Relaxed surfaces of CuInO2 (R-3m)

Miller indices refer to the conventional cell with roughly a = 3.3 Å, c = 17.4 Å. A slab's termination, or an adsorbate's site, needn't be the most stable one. Unless it was free, the lattice is the bulk crystal's, which may come from another functional.

A (01-12) slab (6 Cu, 6 In and 12 O atoms), relaxed in r2SCAN+U:
24
Lattice="3.2996 0 0 0 6.1161 0 0 0 29.0663" pbc="T T F"
O 0 2.617 7.213
In 1.65 1.493 7.822
Cu 0 4.368 7.792
O 0 0.055 8.243
O 1.65 1.675 9.962
In 0 0.349 10.442
Cu 1.65 3.421 10.547
O 1.65 5.19 11.041
O 0 0.806 12.59
Cu 0 2.57 13.138
In 1.65 5.637 13.184
O 0 4.316 13.738
O 1.65 6.021 15.328
Cu 1.65 1.651 15.928
In 0 4.701 15.882
O 1.65 3.415 16.476
O 0 5.148 18.026
Cu 0 0.801 18.52
In 1.65 3.872 18.625
O 0 2.546 19.104
O 1.65 4.166 20.824
In 0 2.728 21.244
Cu 1.65 5.97 21.275
O 1.65 1.605 21.853
